Relaxed structures from a DFT study of AlO adsorbed on Al-terminated RuAl(100)

They can include metastable forms and reference structures, such as a clean host or a free molecule. Learned potentials proposed many of the starting structures, and made any amorphous part.

A slab (Al49ORu36), relaxed in rev-vdW-DF2 with the first 48 atoms held:
86
Lattice="10.7907 0 0 -4.1503 9.9606 0 0 0 25" pbc="T T F"
Al 0 0 6
Al 4.15 0.83 6
Al 8.3 1.66 6
Al 1.66 2.49 6
Al 5.81 3.32 6
Al -0.83 4.15 6
Al 3.32 4.98 6
Al 7.471 5.81 6
Al 0.83 6.64 6
Al 4.98 7.471 6
Al -1.66 8.3 6
Al 2.49 9.131 6
Ru 2.075 0.415 7.496
Ru 6.225 1.245 7.496
Ru -0.415 2.075 7.496
Ru 3.735 2.905 7.496
Ru 7.886 3.735 7.496
Ru 1.245 4.565 7.496
Ru 5.395 5.395 7.496
Ru -1.245 6.225 7.496
Ru 2.905 7.056 7.496
Ru 7.055 7.886 7.496
Ru 0.415 8.716 7.496
Ru 4.565 9.546 7.496
Al 0 0 8.993
Al 4.15 0.83 8.993
Al 8.3 1.66 8.993
Al 1.66 2.49 8.993
Al 5.81 3.32 8.993
Al -0.83 4.15 8.993
Al 3.32 4.98 8.993
Al 7.471 5.81 8.993
Al 0.83 6.64 8.993
Al 4.98 7.471 8.993
Al -1.66 8.3 8.993
Al 2.49 9.131 8.993
Ru 2.075 0.415 10.489
Ru 6.225 1.245 10.489
Ru -0.415 2.075 10.489
Ru 3.735 2.905 10.489
Ru 7.886 3.735 10.489
Ru 1.245 4.565 10.489
Ru 5.395 5.395 10.489
Ru -1.245 6.225 10.489
Ru 2.905 7.056 10.489
Ru 7.055 7.886 10.489
Ru 0.415 8.716 10.489
Ru 4.565 9.546 10.489
Al 0.026 0.01 11.965
Al 4.125 0.818 11.959
Al 8.311 1.683 11.974
Al 1.64 2.49 11.979
Al 5.812 3.348 11.959
Al -0.835 4.138 11.987
Al 3.313 5 11.979
Al 7.48 5.791 11.977
Al 0.84 6.649 11.987
Al 4.982 7.442 11.965
Al -1.639 8.3 11.977
Al 2.473 9.113 11.974
Ru 6.205 1.259 13.416
Ru 4.587 9.531 13.401
Ru 2.074 0.413 13.531
Ru 3.721 2.914 13.522
Ru 1.242 4.567 13.543
Ru 5.397 5.397 13.531
Ru -1.237 6.22 13.535
Ru 7.061 7.882 13.495
Ru -0.46 2.041 13.587
Ru 7.885 3.697 13.601
Ru 2.919 7.11 13.587
Ru 0.45 8.731 13.601
Al 4.163 0.856 14.782
Al 1.643 2.48 14.79
Al 5.792 3.298 14.782
Al -0.829 4.143 14.817
Al 3.323 5 14.789
Al 7.469 5.815 14.793
Al 0.838 6.642 14.817
Al -1.666 8.3 14.793
Al 8.189 1.544 14.929
Al 5.01 7.469 14.861
Al 2.555 9.278 14.929
Al -4.137 9.934 14.861
O 7.543 0.367 16.315
Al 4.836 9.37 16.857

A slab (Al49ORu36), relaxed in rev-vdW-DF2 with the first 48 atoms held:
86
Lattice="10.7907 0 0 -4.1503 9.9606 0 0 0 25" pbc="T T F"
Al 0 0 6
Al 4.15 0.83 6
Al 8.3 1.66 6
Al 1.66 2.49 6
Al 5.81 3.32 6
Al -0.83 4.15 6
Al 3.32 4.98 6
Al 7.471 5.81 6
Al 0.83 6.64 6
Al 4.98 7.471 6
Al -1.66 8.3 6
Al 2.49 9.131 6
Ru 2.075 0.415 7.496
Ru 6.225 1.245 7.496
Ru -0.415 2.075 7.496
Ru 3.735 2.905 7.496
Ru 7.886 3.735 7.496
Ru 1.245 4.565 7.496
Ru 5.395 5.395 7.496
Ru -1.245 6.225 7.496
Ru 2.905 7.056 7.496
Ru 7.055 7.886 7.496
Ru 0.415 8.716 7.496
Ru 4.565 9.546 7.496
Al 0 0 8.993
Al 4.15 0.83 8.993
Al 8.3 1.66 8.993
Al 1.66 2.49 8.993
Al 5.81 3.32 8.993
Al -0.83 4.15 8.993
Al 3.32 4.98 8.993
Al 7.471 5.81 8.993
Al 0.83 6.64 8.993
Al 4.98 7.471 8.993
Al -1.66 8.3 8.993
Al 2.49 9.131 8.993
Ru 2.075 0.415 10.489
Ru 6.225 1.245 10.489
Ru -0.415 2.075 10.489
Ru 3.735 2.905 10.489
Ru 7.886 3.735 10.489
Ru 1.245 4.565 10.489
Ru 5.395 5.395 10.489
Ru -1.245 6.225 10.489
Ru 2.905 7.056 10.489
Ru 7.055 7.886 10.489
Ru 0.415 8.716 10.489
Ru 4.565 9.546 10.489
Al 4.149 0.819 11.974
Al 8.302 1.663 11.963
Al 1.662 2.497 11.972
Al 5.808 3.322 11.967
Al -0.827 4.154 11.971
Al 3.319 4.984 11.974
Al 7.477 5.815 11.972
Al 0.829 6.638 11.989
Al 4.971 7.466 11.974
Al -1.657 8.301 11.974
Al 2.489 9.128 11.974
Al -4.148 9.959 11.967
Ru 2.073 0.421 13.533
Ru 6.229 1.243 13.512
Ru -0.415 2.074 13.524
Ru 3.74 2.898 13.53
Ru 7.885 3.735 13.524
Ru 1.243 4.583 13.539
Ru 5.401 5.395 13.532
Ru -1.228 6.23 13.539
Ru 2.876 7.062 13.533
Ru 7.048 7.887 13.531
Ru 0.433 8.69 13.531
Ru 4.562 9.548 13.513
Al 4.166 0.799 14.791
Al 8.298 1.658 14.792
Al 1.658 2.511 14.79
Al 5.812 3.311 14.794
Al -0.831 4.149 14.79
Al 3.318 4.988 14.784
Al 7.491 5.817 14.79
Al 4.947 7.472 14.791
Al -1.651 8.302 14.784
Al 6.633 9.959 14.794
Al 2.508 9.158 14.861
Al 0.795 6.586 15.054
O 0.866 6.704 16.822
Al 1.772 8.076 17.302

A slab (Al49ORu36), relaxed in rev-vdW-DF2 with the first 48 atoms held:
86
Lattice="10.7907 0 0 -4.1503 9.9606 0 0 0 25" pbc="T T F"
Al 0 0 6
Al 4.15 0.83 6
Al 8.3 1.66 6
Al 1.66 2.49 6
Al 5.81 3.32 6
Al -0.83 4.15 6
Al 3.32 4.98 6
Al 7.471 5.81 6
Al 0.83 6.64 6
Al 4.98 7.471 6
Al -1.66 8.3 6
Al 2.49 9.131 6
Ru 2.075 0.415 7.496
Ru 6.225 1.245 7.496
Ru -0.415 2.075 7.496
Ru 3.735 2.905 7.496
Ru 7.886 3.735 7.496
Ru 1.245 4.565 7.496
Ru 5.395 5.395 7.496
Ru -1.245 6.225 7.496
Ru 2.905 7.056 7.496
Ru 7.055 7.886 7.496
Ru 0.415 8.716 7.496
Ru 4.565 9.546 7.496
Al 0 0 8.993
Al 4.15 0.83 8.993
Al 8.3 1.66 8.993
Al 1.66 2.49 8.993
Al 5.81 3.32 8.993
Al -0.83 4.15 8.993
Al 3.32 4.98 8.993
Al 7.471 5.81 8.993
Al 0.83 6.64 8.993
Al 4.98 7.471 8.993
Al -1.66 8.3 8.993
Al 2.49 9.131 8.993
Ru 2.075 0.415 10.489
Ru 6.225 1.245 10.489
Ru -0.415 2.075 10.489
Ru 3.735 2.905 10.489
Ru 7.886 3.735 10.489
Ru 1.245 4.565 10.489
Ru 5.395 5.395 10.489
Ru -1.245 6.225 10.489
Ru 2.905 7.056 10.489
Ru 7.055 7.886 10.489
Ru 0.415 8.716 10.489
Ru 4.565 9.546 10.489
Al 0.011 0.006 11.986
Al 4.145 0.833 11.974
Al 8.315 1.663 11.983
Al 1.642 2.481 11.984
Al 5.807 3.33 11.964
Al -0.827 4.141 11.976
Al 3.319 4.973 11.967
Al 7.471 5.806 11.972
Al 0.827 6.638 11.965
Al 4.983 7.483 11.972
Al -1.668 8.306 11.97
Al 2.497 9.124 11.963
Ru 6.244 1.248 13.466
Ru 3.73 2.894 13.524
Ru 7.885 3.714 13.526
Ru 1.244 4.566 13.538
Ru 5.39 5.406 13.529
Ru -1.244 6.225 13.527
Ru 2.904 7.048 13.514
Ru 7.06 7.881 13.536
Ru 0.411 8.725 13.503
Ru 4.558 9.572 13.54
Ru 2.104 0.42 13.577
Ru -0.449 2.064 13.579
Al 1.64 2.492 14.804
Al 5.804 3.317 14.774
Al -0.844 4.151 14.799
Al 3.324 4.974 14.794
Al 7.473 5.784 14.79
Al 0.831 6.656 14.786
Al 4.97 7.498 14.79
Al -1.651 8.293 14.805
Al 2.477 9.122 14.782
Al 6.641 9.953 14.807
Al 4.223 0.84 14.876
Al 8.27 1.671 15.062
O 7.8 1.623 16.773
Al 6.167 1.139 17.051

A slab (Al49ORu36), relaxed in rev-vdW-DF2 with the first 48 atoms held:
86
Lattice="10.7907 0 0 -4.1503 9.9606 0 0 0 25" pbc="T T F"
Al 0 0 6
Al 4.15 0.83 6
Al 8.3 1.66 6
Al 1.66 2.49 6
Al 5.81 3.32 6
Al -0.83 4.15 6
Al 3.32 4.98 6
Al 7.471 5.81 6
Al 0.83 6.64 6
Al 4.98 7.471 6
Al -1.66 8.3 6
Al 2.49 9.131 6
Ru 2.075 0.415 7.496
Ru 6.225 1.245 7.496
Ru -0.415 2.075 7.496
Ru 3.735 2.905 7.496
Ru 7.886 3.735 7.496
Ru 1.245 4.565 7.496
Ru 5.395 5.395 7.496
Ru -1.245 6.225 7.496
Ru 2.905 7.056 7.496
Ru 7.055 7.886 7.496
Ru 0.415 8.716 7.496
Ru 4.565 9.546 7.496
Al 0 0 8.993
Al 4.15 0.83 8.993
Al 8.3 1.66 8.993
Al 1.66 2.49 8.993
Al 5.81 3.32 8.993
Al -0.83 4.15 8.993
Al 3.32 4.98 8.993
Al 7.471 5.81 8.993
Al 0.83 6.64 8.993
Al 4.98 7.471 8.993
Al -1.66 8.3 8.993
Al 2.49 9.131 8.993
Ru 2.075 0.415 10.489
Ru 6.225 1.245 10.489
Ru -0.415 2.075 10.489
Ru 3.735 2.905 10.489
Ru 7.886 3.735 10.489
Ru 1.245 4.565 10.489
Ru 5.395 5.395 10.489
Ru -1.245 6.225 10.489
Ru 2.905 7.056 10.489
Ru 7.055 7.886 10.489
Ru 0.415 8.716 10.489
Ru 4.565 9.546 10.489
Al 4.124 0.843 11.976
Al 8.334 1.654 11.966
Al 1.677 2.482 11.986
Al 5.792 3.349 11.966
Al -0.823 4.147 11.962
Al 3.318 4.98 11.992
Al 7.465 5.815 11.962
Al 0.851 6.612 11.961
Al 4.967 7.483 11.986
Al -1.694 8.309 11.961
Al 2.512 9.112 11.976
Al -4.15 9.958 11.992
Ru 6.239 1.265 13.393
Ru 0.402 8.697 13.411
Ru -0.408 2.074 13.527
Ru 7.883 3.732 13.493
Ru 1.246 4.556 13.538
Ru 5.392 5.402 13.527
Ru -1.25 6.218 13.513
Ru 7.047 7.883 13.538
Ru 2.115 0.418 13.606
Ru 3.764 2.864 13.599
Ru 2.892 7.094 13.606
Ru 4.516 9.556 13.599
Al -0.002 0.002 14.792
Al 1.658 2.494 14.826
Al -0.844 4.142 14.79
Al 3.323 4.979 14.792
Al 7.468 5.794 14.79
Al 0.805 6.656 14.779
Al 4.985 7.47 14.826
Al -1.636 8.283 14.779
Al 4.269 0.718 14.927
Al 8.302 1.688 14.854
Al 5.835 3.332 14.854
Al 2.341 9.197 14.927
O 5.443 0.071 16.316
Al 6.402 1.51 16.864

A slab (Al49ORu36), relaxed in rev-vdW-DF2 with the first 48 atoms held:
86
Lattice="10.7907 0 0 -4.1503 9.9606 0 0 0 25" pbc="T T F"
Al 0 0 6
Al 4.15 0.83 6
Al 8.3 1.66 6
Al 1.66 2.49 6
Al 5.81 3.32 6
Al -0.83 4.15 6
Al 3.32 4.98 6
Al 7.471 5.81 6
Al 0.83 6.64 6
Al 4.98 7.471 6
Al -1.66 8.3 6
Al 2.49 9.131 6
Ru 2.075 0.415 7.496
Ru 6.225 1.245 7.496
Ru -0.415 2.075 7.496
Ru 3.735 2.905 7.496
Ru 7.886 3.735 7.496
Ru 1.245 4.565 7.496
Ru 5.395 5.395 7.496
Ru -1.245 6.225 7.496
Ru 2.905 7.056 7.496
Ru 7.055 7.886 7.496
Ru 0.415 8.716 7.496
Ru 4.565 9.546 7.496
Al 0 0 8.993
Al 4.15 0.83 8.993
Al 8.3 1.66 8.993
Al 1.66 2.49 8.993
Al 5.81 3.32 8.993
Al -0.83 4.15 8.993
Al 3.32 4.98 8.993
Al 7.471 5.81 8.993
Al 0.83 6.64 8.993
Al 4.98 7.471 8.993
Al -1.66 8.3 8.993
Al 2.49 9.131 8.993
Ru 2.075 0.415 10.489
Ru 6.225 1.245 10.489
Ru -0.415 2.075 10.489
Ru 3.735 2.905 10.489
Ru 7.886 3.735 10.489
Ru 1.245 4.565 10.489
Ru 5.395 5.395 10.489
Ru -1.245 6.225 10.489
Ru 2.905 7.056 10.489
Ru 7.055 7.886 10.489
Ru 0.415 8.716 10.489
Ru 4.565 9.546 10.489
Al 10.787 -0.001 11.974
Al 4.16 0.835 11.974
Al 8.302 1.663 11.989
Al 1.654 2.486 11.973
Al 5.811 3.317 11.975
Al -0.832 4.146 11.971
Al 3.322 4.979 11.967
Al 7.469 5.803 11.973
Al 0.828 6.638 11.964
Al 4.981 7.481 11.975
Al -1.663 8.302 11.967
Al 2.492 9.133 11.975
Ru 2.083 0.414 13.531
Ru 6.255 1.238 13.533
Ru -0.433 2.07 13.541
Ru 3.729 2.905 13.533
Ru 7.887 3.718 13.54
Ru 1.246 4.566 13.525
Ru 5.391 5.402 13.532
Ru -1.245 6.227 13.524
Ru 2.901 7.057 13.514
Ru 7.058 7.88 13.534
Ru 0.418 8.713 13.514
Ru 4.548 9.57 13.532
Al 4.183 0.828 14.792
Al 1.64 2.484 14.791
Al 5.812 3.311 14.785
Al -0.829 4.152 14.791
Al 3.319 4.988 14.795
Al 7.473 5.79 14.791
Al 0.831 6.643 14.793
Al 4.965 7.501 14.792
Al -1.651 8.302 14.795
Al 6.632 9.959 14.785
Al 2.472 9.103 14.862
Al 8.335 1.713 15.056
O 8.26 1.598 16.825
Al 7.347 0.23 17.303
